Relaxed crystal structures

Cu2V4O11 (C2/m), relaxed in r2SCAN+U+rVV10:
{"group": "C2/m", "cell": {"a": 15.726, "b": 3.558, "c": 9.791, "beta": 130.45}, "sites": [["Cu", "4i", 0.1062, 0, 0.396], ["V", "4i", 0.3323, 0.5, 0.1972], ["V", "4i", 0.1437, 0, 0.1165], ["O", "2a", 0, 0, 0], ["O", "4i", 0.1627, 0.5, 0.0934], ["O", "4i", 0.4376, 0.5, 0.1945], ["O", "4i", 0.2775, 0, 0.1267], ["O", "4i", 0.3892, 0.5, 0.4071], ["O", "4i", 0.1922, 0, 0.3243]]}

Cu2V4O11 (C2/m), relaxed in HSE06:
{"group": "C2/m", "cell": {"a": 20.92, "b": 3.595, "c": 13.261, "beta": 142.05}, "sites": [["Cu", "4i", -0.0111, 0, 0.3392], ["V", "4i", 0.2899, 0.5, 0.2576], ["V", "4i", 0.0951, 0, 0.0228], ["O", "2a", 0, 0, 0], ["O", "4i", 0.1322, 0.5, 0.0857], ["O", "4i", 0.4608, 0.5, 0.1532], ["O", "4i", 0.3572, -0.5, 0.2376], ["O", "4i", 0.3691, 0.5, 0.4514], ["O", "4i", 0.243, 0, 0.1966]]}

Cu2V2O7 (C2), relaxed in r2SCAN+U+rVV10:
{"group": "C2", "cell": {"a": 9.894, "b": 8.109, "c": 7.767, "beta": 112.15}, "sites": [["Cu", "4c", 0.1255, 0, 0.2843], ["Cu", "4c", 0.1506, 0.3565, 0.3349], ["V", "4c", 0.1065, 0.6685, 0.804], ["V", "4c", 0.1784, 0.1539, 0.7393], ["O", "4c", 0.0034, 0.1878, 0.7368], ["O", "4c", 0.0224, 0.5347, 0.3077], ["O", "4c", 0.0375, 0.8547, 0.8096], ["O", "4c", 0.1812, 0.0029, 0.591], ["O", "4c", 0.1973, 0.599, 0.0384], ["O", "4c", 0.2303, 0.3298, 0.6704], ["O", "4c", 0.2375, 0.6776, 0.7041]]}

Cu2V2O7 (C2), relaxed in r2SCAN+U+rVV10:
{"group": "C2", "cell": {"a": 9.6, "b": 8.257, "c": 7.485, "beta": 108.76}, "sites": [["Cu", "4c", 0.7529, 0.4219, 0.6944], ["Cu", "4c", 0.7542, 0.7797, 0.677], ["V", "4c", 0.971, 0.0911, 0.7555], ["V", "4c", 0.0535, 0.5988, 0.7944], ["O", "2a", 0, 0.0695, 0], ["O", "2a", 0, 0.575, 0], ["O", "4c", 0.1445, 0.1046, 0.7316], ["O", "4c", 0.8802, 0.9357, 0.6244], ["O", "4c", 0.8808, 0.2596, 0.6625], ["O", "4c", 0.8758, 0.6009, 0.6303], ["O", "4c", 0.1527, 0.4406, 0.7692], ["O", "4c", 0.1448, 0.7721, 0.7992]]}

Cu2V2O7 (P-1), relaxed in r2SCAN+U+rVV10:
{"group": "P-1", "cell": {"a": 6.24, "b": 6.489, "c": 7.68, "alpha": 100.27, "beta": 111.9, "gamma": 77.42}, "sites": [["Cu", "2i", 0.4122, 0.8468, 0.2248], ["Cu", "2i", 1.0037, 0.194, 0.1622], ["V", "2i", 0.5581, 0.2996, 0.2595], ["V", "2i", 0.9904, 0.7301, 0.2966], ["O", "2i", 0.3437, 0.158, 0.2471], ["O", "2i", 0.0703, 0.8867, 0.1702], ["O", "2i", 0.6686, 0.1982, 0.0855], ["O", "2i", 0.4389, 0.5516, 0.241], ["O", "2i", 0.9557, 0.4931, 0.1804], ["O", "2i", 0.7392, 0.8533, 0.3233], ["O", "2i", 0.7972, 0.2908, 0.4753]]}

Cu2V2O7 (Cmcm), relaxed in r2SCAN+U+rVV10:
{"group": "Cmcm", "cell": {"a": 5.471, "b": 8.813, "c": 11.754}, "sites": [["Cu", "4a", 0, 0, 0], ["Cu", "4c", 0, 0.0028, 0.25], ["V", "8f", 0, 0.6319, 0.122], ["O", "16h", 0.2365, 0.0198, 0.1254], ["O", "4c", 0, 0.745, 0.25], ["O", "8f", 0, 0.7388, 0.0121]]}
